Relaxed structures from a DFT study of B substituting for Si at the coincidence interface of B20 CoSi(001) with Ti-terminated TiN(111)

They can include metastable forms and reference structures, such as a clean host or a free molecule. Learned potentials proposed many of the starting structures, and made any amorphous part.

A slab (BCo72N45Si71Ti60, net moment 10.1 μB), relaxed in r2SCAN with the first 54 atoms held:
249
Lattice="8.7644 0 0 -4.3822 13.1466 0 0 0 34.04" pbc="T T F"
N 2.917 3.534 12.516
N 0.014 3.611 12.501
N -1.472 6.168 12.519
N 1.44 6.208 12.533
N 4.38 0.949 12.618
N 1.45 0.997 12.553
N 7.294 0.954 12.572
N 5.823 3.569 12.569
N 4.365 6.162 12.551
N -0.006 8.824 12.609
N 2.901 8.774 12.597
N 5.819 8.817 12.614
N -1.475 11.44 12.634
N 4.403 11.509 12.608
N 1.457 11.472 12.668
Ti 7.329 2.768 13.596
Ti 2.895 5.268 13.582
Ti 2.973 10.552 13.641
Ti 0.004 0.122 13.714
Ti 2.877 0.099 13.688
Ti -0.015 5.352 13.735
Ti -1.472 7.897 13.672
Ti 5.854 0.094 13.85
Ti 4.371 2.693 13.777
Ti 1.453 2.789 13.754
Ti 5.835 5.296 13.75
Ti 1.444 7.903 13.841
Ti 4.337 7.865 13.765
Ti -2.953 10.542 13.784
Ti -0.01 10.596 13.877
Si 2.731 1.835 15.731
Co -0.924 4.048 15.664
Co 3.558 4.154 15.66
Si 2.69 6.474 15.738
Si 6.923 1.785 15.807
Si -1.687 6.347 15.753
Co -0.784 8.612 15.798
Co 3.519 8.699 15.791
Co -0.718 12.825 15.825
Co 3.406 12.785 15.813
Si -1.666 10.73 15.935
Si 2.469 10.727 15.968
Si 1.313 4.169 16.13
Si -3.056 12.839 16.119
Si 5.69 4.057 16.34
Si 5.723 8.518 16.328
Co 0.435 1.923 16.429
Co 0.453 6.366 16.543
Co 4.849 6.366 16.525
Si 1.326 8.508 16.544
Co 4.838 10.729 16.612
Si 1.307 12.811 16.645
Co 4.795 1.92 16.656
Co 0.402 10.696 16.824
Ti -0.01 0.081 6.525
Ti 2.912 0.08 6.527
Ti 5.834 0.082 6.527
Ti 1.451 2.716 6.506
Ti 4.373 2.715 6.508
Ti 7.296 2.717 6.51
Ti -0.01 5.357 6.502
Ti 2.911 5.357 6.504
Ti 5.835 5.36 6.505
Ti -1.471 7.991 6.52
Ti 1.449 7.992 6.52
Ti 4.374 7.991 6.52
Ti -2.931 10.608 6.531
Ti -0.01 10.607 6.534
Ti 2.913 10.61 6.536
N -0.01 1.831 7.635
N 2.916 1.831 7.636
N 5.833 1.831 7.638
N -1.473 4.468 7.623
N 1.453 4.468 7.624
N 4.373 4.469 7.624
N -0.011 7.105 7.639
N 2.912 7.104 7.637
N 5.833 7.106 7.642
N -1.47 9.73 7.661
N 1.451 9.73 7.662
N 4.371 9.729 7.66
N 2.91 12.35 7.658
N -2.928 12.35 7.658
N -0.009 12.35 7.66
Ti -0.012 3.582 8.833
Ti 2.917 3.58 8.838
Ti 5.832 3.575 8.835
Ti -1.471 6.214 8.845
Ti 1.453 6.214 8.834
Ti 4.37 6.211 8.841
Ti 4.373 0.946 8.862
Ti 7.293 0.949 8.858
Ti 1.454 0.953 8.853
Ti -2.93 8.847 8.875
Ti -0.011 8.845 8.874
Ti 2.909 8.843 8.872
Ti -1.464 11.472 8.884
Ti 1.45 11.469 8.883
Ti 4.373 11.471 8.874
N -0.009 0.074 10.124
N 2.921 0.064 10.126
N 5.829 0.068 10.136
N 1.457 2.704 10.092
N 4.378 2.697 10.097
N 7.291 2.704 10.094
N -0.01 5.345 10.091
N 2.914 5.334 10.084
N 5.83 5.337 10.091
N -1.475 7.966 10.121
N 1.448 7.971 10.124
N 4.372 7.966 10.118
N -2.929 10.59 10.139
N 2.908 10.589 10.141
N -0.009 10.589 10.151
Ti 0.006 1.829 11.339
Ti 1.438 4.448 11.306
Ti 4.392 4.443 11.346
Ti -1.482 4.471 11.341
Ti 2.917 1.825 11.356
Ti 5.827 1.812 11.358
Ti -0.004 7.092 11.362
Ti 2.906 7.094 11.361
Ti 5.819 7.078 11.368
Ti -1.464 9.723 11.417
Ti 1.437 9.722 11.421
Ti 4.372 9.714 11.395
Ti -2.937 12.325 11.366
Ti 0.008 12.326 11.438
Ti 2.908 12.355 11.401
Co 2.559 0.957 17.847
Co -1.781 5.374 17.844
Co 2.593 5.376 17.804
Co 7.02 0.998 17.943
Si -0.874 3.224 17.879
Si 3.455 3.244 17.883
Si -0.892 7.61 17.942
Si 3.506 7.627 17.928
Co -1.811 9.732 17.966
Co 2.615 9.761 18.011
Si -0.923 12.005 18.041
Si 3.509 11.985 18.012
Si 0.465 1.039 18.704
Si 0.474 5.404 18.676
Si 4.842 5.406 18.676
Si 4.836 1.046 18.779
Co 1.346 3.16 18.759
Co 5.741 3.176 18.787
Co 1.357 7.54 18.813
Co 5.729 7.534 18.801
Si 4.841 9.792 18.774
Si 0.468 9.779 18.858
Co -3.042 11.929 18.86
Co 1.355 11.946 18.902
Co -0.842 4.102 20.044
Co 3.52 4.101 20.037
Si 2.643 1.867 20.123
Si 7.048 1.875 20.141
Si -1.723 6.22 20.119
Si 2.662 6.224 20.113
Co -0.864 8.45 20.111
Co 3.534 8.457 20.108
Co -0.871 12.881 20.125
Co 3.545 12.878 20.123
Si -1.734 10.611 20.187
Si 2.668 10.622 20.198
Si 1.29 4.05 20.924
Si 5.67 4.053 20.922
Co 0.424 1.917 21.003
Co 4.79 1.915 20.999
Co 0.418 6.275 20.992
Co 4.796 6.273 20.985
Si 1.292 8.407 20.977
Si 5.671 8.409 20.965
Co 0.408 10.664 21.048
Co 4.801 10.664 21.037
Si -3.101 12.819 20.985
Si 1.281 12.821 20.996
Co 2.603 0.998 22.292
Co 6.992 0.996 22.286
Si -0.894 3.235 22.319
Si 3.473 3.233 22.316
Co -1.776 5.362 22.274
Co 2.605 5.364 22.271
Si -0.904 7.591 22.345
Si 3.48 7.593 22.342
Co -1.785 9.735 22.31
Co 2.602 9.739 22.308
Si -0.912 11.992 22.36
Si 3.481 11.993 22.357
Si 4.845 1.038 23.146
Si 0.47 5.414 23.14
Si 4.848 5.413 23.136
Si 0.468 1.046 23.154
Co 1.34 3.186 23.203
Co 5.723 3.175 23.167
Co 5.711 7.545 23.214
Co 1.333 7.551 23.216
Si 0.463 9.791 23.171
Si 4.845 9.791 23.166
Co -3.049 11.944 23.224
Co 1.332 11.946 23.219
Si 7.04 1.862 24.539
Co -0.833 4.105 24.471
Co 3.539 4.106 24.463
Co -0.851 8.478 24.494
Co 3.528 8.477 24.495
Co -0.846 12.872 24.492
Co 3.543 12.873 24.491
Si 2.648 1.872 24.556
Si -1.728 6.241 24.553
Si 2.646 6.233 24.554
Si -1.739 10.624 24.569
Si 2.644 10.628 24.555
Si 5.7 4.011 25.286
Co 0.403 1.903 25.381
Co 4.79 1.887 25.358
Si 1.302 4.06 25.379
Co 4.782 6.225 25.418
Co 0.401 6.259 25.384
Si 1.271 8.417 25.381
Si 5.656 8.415 25.354
Co 4.778 10.649 25.384
Co 0.394 10.651 25.388
Si -3.101 12.812 25.375
Si 1.285 12.808 25.371
Co 6.968 5.334 26.648
Co 2.647 0.965 26.657
Co 7.029 0.968 26.653
Co 2.72 5.35 26.678
Co -1.758 9.694 26.666
Co 2.625 9.742 26.657
Si 3.472 7.62 26.844
Si 3.531 3.211 26.908
Si -0.876 7.542 26.942
Si -0.872 11.956 26.924
Si 3.512 11.972 26.923
Si -0.85 3.211 26.954
B 4.949 5.039 27.054
Co 5.704 3.187 27.416
Co 5.665 7.434 27.45
Si 0.507 0.971 27.541
Si 4.886 0.982 27.516
Co 1.342 3.147 27.492
Si 0.507 5.341 27.545
Co 1.312 7.517 27.512
Si 4.869 9.714 27.538
Co -3.063 11.895 27.493
Co 1.315 11.908 27.498
Si 0.484 9.726 27.551

A slab (BCo72N45Si71Ti60, net moment 7.7 μB), relaxed in r2SCAN with the first 54 atoms held:
249
Lattice="8.7644 0 0 -4.3822 13.1466 0 0 0 34.04" pbc="T T F"
N 2.917 3.534 12.516
N 0.014 3.611 12.501
N -1.472 6.168 12.519
N 1.44 6.208 12.533
N 4.38 0.949 12.618
N 1.45 0.997 12.553
N 7.294 0.954 12.572
N 5.823 3.569 12.569
N 4.365 6.162 12.551
N -0.006 8.824 12.609
N 2.901 8.774 12.597
N 5.819 8.817 12.614
N -1.475 11.44 12.634
N 4.403 11.509 12.608
N 1.457 11.472 12.668
Ti 7.329 2.768 13.596
Ti 2.895 5.268 13.582
Ti 2.973 10.552 13.641
Ti 0.004 0.122 13.714
Ti 2.877 0.099 13.688
Ti -0.015 5.352 13.735
Ti -1.472 7.897 13.672
Ti 5.854 0.094 13.85
Ti 4.371 2.693 13.777
Ti 1.453 2.789 13.754
Ti 5.835 5.296 13.75
Ti 1.444 7.903 13.841
Ti 4.337 7.865 13.765
Ti -2.953 10.542 13.784
Ti -0.01 10.596 13.877
Si 2.731 1.835 15.731
Co -0.924 4.048 15.664
Co 3.558 4.154 15.66
Si 2.69 6.474 15.738
Si 6.923 1.785 15.807
Si -1.687 6.347 15.753
Co -0.784 8.612 15.798
Co 3.519 8.699 15.791
Co -0.718 12.825 15.825
Co 3.406 12.785 15.813
Si -1.666 10.73 15.935
Si 2.469 10.727 15.968
Si 1.313 4.169 16.13
Si -3.056 12.839 16.119
Si 5.69 4.057 16.34
Si 5.723 8.518 16.328
Co 0.435 1.923 16.429
Co 0.453 6.366 16.543
Co 4.849 6.366 16.525
Si 1.326 8.508 16.544
Co 4.838 10.729 16.612
Si 1.307 12.811 16.645
Co 4.795 1.92 16.656
Co 0.402 10.696 16.824
B 4.375 6.285 5.145
Ti -0.01 0.076 6.523
Ti 2.92 0.085 6.527
Ti 5.827 0.087 6.527
Ti 1.455 2.72 6.506
Ti 4.373 2.723 6.501
Ti 7.293 2.721 6.51
Ti -0.01 5.358 6.504
Ti 2.949 5.391 6.466
Ti 5.798 5.394 6.467
Ti 4.373 7.945 6.492
Ti -1.479 7.984 6.502
Ti 1.458 7.985 6.503
Ti -2.934 10.604 6.535
Ti -0.011 10.589 6.536
Ti 2.917 10.604 6.54
N -0.01 1.831 7.631
N 2.917 1.834 7.633
N 5.832 1.834 7.635
N -1.462 4.46 7.617
N 1.443 4.459 7.617
N 4.373 4.474 7.629
N -0.011 7.109 7.625
N 2.912 7.106 7.657
N 5.833 7.107 7.66
N -1.471 9.724 7.657
N 1.452 9.725 7.658
N 4.372 9.744 7.663
N -2.925 12.35 7.655
N -0.008 12.345 7.656
N 2.907 12.349 7.656
Ti -0.012 3.575 8.833
Ti 2.911 3.58 8.838
Ti 5.839 3.576 8.837
Ti -1.464 6.202 8.838
Ti 1.446 6.203 8.827
Ti 4.373 0.945 8.861
Ti 1.455 0.954 8.853
Ti 7.292 0.95 8.857
Ti 4.371 6.211 8.872
Ti -0.011 8.841 8.872
Ti -2.932 8.858 8.876
Ti 2.912 8.854 8.874
Ti -1.464 11.475 8.883
Ti 1.45 11.471 8.881
Ti 4.373 11.481 8.877
N -0.009 0.077 10.124
N 2.921 0.064 10.124
N 5.828 0.068 10.134
N 1.458 2.703 10.092
N 4.378 2.703 10.092
N 7.29 2.704 10.094
N -0.009 5.346 10.089
N 2.912 5.333 10.085
N 5.833 5.335 10.092
N -1.477 7.963 10.116
N 1.449 7.969 10.119
N 4.372 7.97 10.12
N -2.928 10.591 10.14
N -0.009 10.588 10.149
N 2.907 10.589 10.141
Ti 0.006 1.828 11.338
Ti 1.44 4.448 11.303
Ti 4.392 4.443 11.347
Ti -1.483 4.473 11.338
Ti 2.919 1.825 11.354
Ti 5.826 1.813 11.356
Ti -0.004 7.095 11.363
Ti 2.905 7.094 11.361
Ti 5.82 7.079 11.367
Ti -1.464 9.724 11.417
Ti 1.436 9.722 11.421
Ti 4.372 9.712 11.393
Ti -2.936 12.325 11.366
Ti 0.008 12.326 11.438
Ti 2.907 12.354 11.401
Co 2.559 0.959 17.848
Co -1.782 5.373 17.844
Co 2.594 5.375 17.805
Co 7.019 0.999 17.944
Si -0.875 3.224 17.88
Si 3.455 3.244 17.885
Si -0.892 7.609 17.942
Si 3.506 7.627 17.928
Co -1.811 9.731 17.965
Co 2.615 9.761 18.01
Si -0.923 12.006 18.04
Si 3.509 11.986 18.012
Si 0.465 1.04 18.705
Si 0.474 5.403 18.677
Si 4.842 5.405 18.677
Si 4.835 1.048 18.781
Co 1.345 3.16 18.76
Co 5.739 3.176 18.79
Co 1.358 7.538 18.811
Co 5.729 7.533 18.8
Si 4.841 9.792 18.773
Si 0.469 9.779 18.857
Co -3.041 11.931 18.858
Co 1.355 11.948 18.902
Co -0.844 4.1 20.046
Co 3.523 4.101 20.041
Si 2.644 1.871 20.127
Si 7.046 1.876 20.144
Si -1.725 6.217 20.119
Si 2.664 6.223 20.114
Co -0.862 8.449 20.108
Co 3.535 8.456 20.105
Co -0.87 12.884 20.125
Co 3.542 12.88 20.122
Si -1.733 10.612 20.183
Si 2.668 10.622 20.195
Si 1.289 4.048 20.926
Si 5.668 4.051 20.932
Co 0.421 1.919 21.004
Co 4.792 1.922 21.009
Co 0.415 6.272 20.991
Co 4.8 6.271 20.992
Si 1.293 8.405 20.973
Si 5.672 8.409 20.959
Co 0.407 10.666 21.046
Co 4.802 10.666 21.034
Si -3.101 12.822 20.982
Si 1.28 12.825 20.996
Co 2.599 1.001 22.292
Co 6.983 1.001 22.293
Si -0.907 3.232 22.326
Si 3.479 3.237 22.33
Co -1.785 5.356 22.281
Co 2.605 5.362 22.268
Si -0.9 7.587 22.34
Si 3.481 7.59 22.339
Co -1.786 9.732 22.305
Co 2.603 9.739 22.302
Si -0.911 11.996 22.355
Si 3.477 11.997 22.352
Si 0.472 5.413 23.138
Si 0.46 1.046 23.151
Si 4.846 1.053 23.156
Co 1.337 3.179 23.2
Co 5.722 3.195 23.223
Si 4.848 5.418 23.158
Co 1.337 7.55 23.207
Co 5.722 7.555 23.209
Si 0.469 9.793 23.164
Si 4.844 9.795 23.158
Co -3.051 11.946 23.217
Co 1.334 11.948 23.216
Co -0.842 4.111 24.463
Co 3.535 4.108 24.48
Co -0.848 8.483 24.479
Co 3.528 8.481 24.482
Co -0.842 12.877 24.482
Co 3.531 12.879 24.485
Si 2.644 1.87 24.556
Si 7.025 1.879 24.559
Si -1.74 6.237 24.561
Si 2.649 6.229 24.562
Si -1.735 10.629 24.556
Si 2.644 10.627 24.553
Si 5.665 8.437 25.338
Co 0.393 1.893 25.379
Co 4.786 1.887 25.383
Si 1.282 4.049 25.364
Co 0.411 6.269 25.357
Co 4.784 6.286 25.404
Si 1.282 8.418 25.369
Co 0.396 10.649 25.374
Co 4.778 10.652 25.372
Si -3.112 12.807 25.362
Si 1.281 12.802 25.371
Si 5.605 4.096 25.45
Co 2.628 0.937 26.645
Co -1.7 5.351 26.625
Co 7.012 0.96 26.658
Co 2.634 5.306 26.683
Co -1.74 9.715 26.653
Co 2.64 9.731 26.655
Si 3.48 3.137 26.882
Si -0.878 3.218 26.898
Si -0.857 7.559 26.91
Si 3.492 7.586 26.852
Si -0.866 11.946 26.926
Si 3.515 11.959 26.927
Co 5.702 7.499 27.436
Si 4.855 0.921 27.547
Si 0.487 0.952 27.537
Co 1.307 3.123 27.489
Co 5.687 3.098 27.528
Si 0.489 5.335 27.54
Co 1.323 7.513 27.497
Si 0.498 9.721 27.538
Si 4.88 9.736 27.53
Co -3.059 11.899 27.48
Co 1.322 11.889 27.488
